Relaxed surfaces of ScRh3Sb (I4mm)

Miller indices refer to the conventional cell with roughly a = 4.0 Å, c = 11.6 Å. A slab's termination, or an adsorbate's site, needn't be the most stable one. Unless it was free, the lattice is the bulk crystal's, which may come from another functional.

A (001) slab (6 Rh, 2 Sb and 2 Sc atoms), relaxed in r2SCAN with the first 3 atoms held:
10
Lattice="3.9325 0 0 0 3.9325 0 0 0 24.6709" pbc="T T F"
Rh 1.966 1.966 10.882
Sc 0 0 11.316
Sb 1.966 1.966 13.355
Sb 0 0 7.42
Rh 1.966 0 9.11
Rh 0 1.966 9.11
Rh 1.966 0 15.04
Rh 0 1.966 15.04
Rh 0 0 16.814
Sc 1.966 1.966 17.073

A (001) slab with H added as an adsorbate (1 H, 12 Rh, 4 Sb and 4 Sc atoms), relaxed in r2SCAN with the first 12 atoms held:
21
Lattice="3.9325 3.9325 0 -3.9325 3.9325 0 0 0 24.6709" pbc="T T F"
Sb 0 0 6.17
Sb 0 3.933 6.17
Rh 0 1.966 7.86
Rh -1.966 3.933 7.86
Rh 1.966 3.933 7.86
Rh 0 5.899 7.86
Rh -1.966 1.966 9.632
Rh 1.966 1.966 9.632
Sc 0 0 10.066
Sc 0 3.933 10.066
Sb -1.966 1.966 12.105
Sb 1.966 1.966 12.105
Rh 0 1.974 13.84
Rh -1.965 3.935 13.793
Rh 1.965 3.935 13.793
Rh 0 5.914 13.77
Rh 0 4.031 15.564
Rh 0 7.83 15.603
Sc -1.904 1.907 15.835
Sc 1.904 1.907 15.835
H 0 1.002 16.892

A (001) slab with H added as an adsorbate (1 H, 12 Rh, 4 Sb and 4 Sc atoms), relaxed in r2SCAN with the first 12 atoms held:
21
Lattice="3.9325 3.9325 0 -3.9325 3.9325 0 0 0 24.6709" pbc="T T F"
Sb 0 0 6.17
Sb 0 3.933 6.17
Rh 0 1.966 7.86
Rh -1.966 3.933 7.86
Rh 1.966 3.933 7.86
Rh 0 5.899 7.86
Rh -1.966 1.966 9.632
Rh 1.966 1.966 9.632
Sc 0 0 10.066
Sc 0 3.933 10.066
Sb -1.966 1.966 12.105
Sb 1.966 1.966 12.105
Rh -0.002 1.955 13.761
Rh -1.978 3.931 13.761
Rh 1.962 3.931 13.839
Rh -0.001 5.894 13.839
Rh 0.037 0.037 15.616
Rh -0.076 3.857 15.555
Sc 2.042 2.042 15.846
Sc 1.945 5.878 15.845
H 3.4 3.4 17.035

A (001) slab with H added as an adsorbate (1 H, 12 Rh, 4 Sb and 4 Sc atoms), relaxed in r2SCAN with the first 12 atoms held:
21
Lattice="3.9325 3.9325 0 -3.9325 3.9325 0 0 0 24.6709" pbc="T T F"
Sb 0 0 6.17
Sb 0 3.933 6.17
Rh 0 1.966 7.86
Rh -1.966 3.933 7.86
Rh 1.966 3.933 7.86
Rh 0 5.899 7.86
Rh -1.966 1.966 9.632
Rh 1.966 1.966 9.632
Sc 0 0 10.066
Sc 0 3.933 10.066
Sb -1.966 1.966 12.105
Sb 1.966 1.966 12.105
Rh 0 1.966 13.695
Rh -1.966 3.933 13.806
Rh 1.967 3.932 13.806
Rh 0 5.899 13.911
Rh 0 0.187 15.62
Rh 0 3.746 15.62
Sc -1.831 5.899 15.812
Sc 1.832 5.899 15.812
H 0 1.966 16.393

A (001) slab (12 Rh, 4 Sb and 4 Sc atoms), relaxed in HSE06+D4 with the first 12 atoms held:
20
Lattice="3.9325 3.9325 0 -3.9325 3.9325 0 0 0 24.6709" pbc="T T F"
Sb 0 0 6.17
Sb 0 3.933 6.17
Rh 0 1.966 7.86
Rh -1.966 3.933 7.86
Rh 1.966 3.933 7.86
Rh 0 5.899 7.86
Rh -1.966 1.966 9.632
Rh 1.966 1.966 9.632
Sc 0 0 10.066
Sc 0 3.933 10.066
Sb -1.966 1.966 12.105
Sb 1.966 1.966 12.105
Rh 0 1.966 13.715
Rh -1.966 3.933 13.715
Rh 1.966 3.933 13.715
Rh 0 5.899 13.715
Rh 0 0 15.489
Rh 0 3.933 15.489
Sc -1.966 1.966 15.685
Sc 1.966 1.966 15.685

A (001) slab with H added as an adsorbate (1 H, 12 Rh, 4 Sb and 4 Sc atoms), relaxed in HSE06+D4 with the first 12 atoms held:
21
Lattice="3.9325 3.9325 0 -3.9325 3.9325 0 0 0 24.6709" pbc="T T F"
Sb 0 0 6.17
Sb 0 3.933 6.17
Rh 0 1.966 7.86
Rh -1.966 3.933 7.86
Rh 1.966 3.933 7.86
Rh 0 5.899 7.86
Rh -1.966 1.966 9.632
Rh 1.966 1.966 9.632
Sc 0 0 10.066
Sc 0 3.933 10.066
Sb -1.966 1.966 12.105
Sb 1.966 1.966 12.105
Rh -1.956 3.937 13.715
Rh 1.956 3.937 13.715
Rh 0 5.916 13.692
Rh 0 1.979 13.769
Rh 0 4.049 15.508
Rh 0 7.843 15.502
Sc -2.023 5.832 15.7
Sc 2.023 5.832 15.7
H 0 1.056 16.735

A (001) slab with H added as an adsorbate (1 H, 12 Rh, 4 Sb and 4 Sc atoms), relaxed in HSE06+D4 with the first 12 atoms held:
21
Lattice="3.9325 3.9325 0 -3.9325 3.9325 0 0 0 24.6709" pbc="T T F"
Sb 0 0 6.17
Sb 0 3.933 6.17
Rh 0 1.966 7.86
Rh -1.966 3.933 7.86
Rh 1.966 3.933 7.86
Rh 0 5.899 7.86
Rh -1.966 1.966 9.632
Rh 1.966 1.966 9.632
Sc 0 0 10.066
Sc 0 3.933 10.066
Sb -1.966 1.966 12.105
Sb 1.966 1.966 12.105
Rh -0.003 1.964 13.681
Rh -1.968 3.93 13.681
Rh 1.958 3.937 13.765
Rh 0.005 5.89 13.765
Rh 0.041 0.041 15.507
Rh -0.081 3.851 15.506
Sc 2.052 2.052 15.699
Sc 1.951 5.884 15.713
H 3.376 3.376 16.882
